Relaxed point defects in ZnMg3S4 (P-43m)

Each is one defect in a periodic cell, named by the atoms that it adds and removes. Nearby atoms may have rearranged, and its site needn't be the most stable one. Unless it was free, the lattice is the bulk crystal's, which may come from another functional.

One Zn vacancy (Mg36S48Zn11, charge -2), relaxed in r2SCAN:
95
Lattice="5.5941 11.1883 5.5941 5.5941 5.5941 -11.1883 -5.5941 11.1883 -5.5941" pbc="T T T"
S 1.379 15.418 -12.555
Zn 0 11.193 -11.193
Mg 2.795 13.992 -11.196
Zn 0.005 16.79 -11.226
Mg 2.799 19.594 -11.206
S 4.221 9.837 -9.816
S 1.37 12.565 -9.823
S -1.355 15.434 -9.83
S 4.23 15.418 -9.822
S 1.368 18.159 -9.833
S 4.234 21.02 -9.827
Mg -0.009 8.402 -8.389
Mg 5.635 8.37 -8.426
Mg 2.795 11.19 -8.394
Mg -0.005 13.988 -8.396
Mg 5.601 13.986 -8.387
Mg 2.807 16.799 -8.399
Mg 0.01 19.593 -8.393
Mg 5.612 19.591 -8.389
Mg 2.809 22.402 -8.394
Mg 5.553 25.215 -8.429
S 4.224 6.979 -6.957
S 1.359 9.84 -6.95
S -1.362 12.573 -6.965
S 4.218 12.563 -6.955
S 1.378 15.42 -6.976
S 6.956 15.412 -6.968
S 4.234 18.16 -6.96
S 1.368 21.03 -6.962
S 6.953 21.032 -6.951
S 6.938 9.852 -6.936
S 4.24 23.743 -6.946
Mg 2.801 2.808 -5.605
Zn -0.002 5.599 -5.597
Mg 2.793 8.394 -5.6
Zn -0.037 11.195 -5.589
Zn 5.584 11.2 -5.577
Mg -2.831 13.964 -5.554
Mg 2.796 13.999 -5.585
Mg 8.425 14.019 -5.551
Zn 0.018 16.794 -5.605
Zn 5.626 16.793 -5.597
Mg 2.803 19.601 -5.584
Mg 8.425 19.552 -5.636
S -1.341 15.446 -4.252
S 1.37 18.144 -4.253
S 1.367 6.971 -4.225
S -1.366 9.824 -4.216
S 4.213 9.826 -4.217
S 6.937 12.55 -4.226
S -4.179 12.618 -4.18
S 1.356 12.564 -4.227
S 4.228 15.436 -4.227
S 9.77 15.375 -4.181
S 6.953 18.166 -4.22
S 4.245 21.031 -4.238
Mg 2.795 5.596 -2.8
Mg -0.006 8.398 -2.8
Mg -2.833 11.244 -2.833
Mg 2.791 11.205 -2.788
Mg -0.017 14 -2.796
Mg 5.605 14.007 -2.792
Mg -2.796 16.771 -2.796
Mg 2.796 16.808 -2.786
Mg 8.425 16.751 -2.834
Mg 0.045 19.613 -2.764
Mg 2.762 22.345 -2.764
S 1.374 4.243 -1.375
S -1.364 6.965 -1.365
S 4.234 6.969 -1.377
S 1.368 9.823 -1.365
S 4.23 12.565 -1.362
S 1.363 15.425 -1.362
S 6.953 15.437 -1.351
S -1.377 18.144 -1.378
S 4.244 18.149 -1.356
S 1.414 20.969 -1.419
S -1.348 12.551 -1.349
Zn -0.005 5.574 -0.007
Mg 2.802 8.392 0.006
Zn 0.006 11.197 0.004
Zn 5.593 11.199 0.03
Mg 2.801 13.997 0.017
Zn 0.005 16.822 0.004
Mg 2.76 19.621 -0.043
S 1.364 6.954 1.363
S 4.222 9.818 1.36
S 1.356 12.553 1.354
S 6.97 12.572 1.357
S 4.239 15.439 1.357
S 1.378 18.152 1.377
Mg 2.835 11.235 2.833
Mg 5.554 13.958 2.829
Mg 2.798 16.779 2.796
S 4.182 12.61 4.18
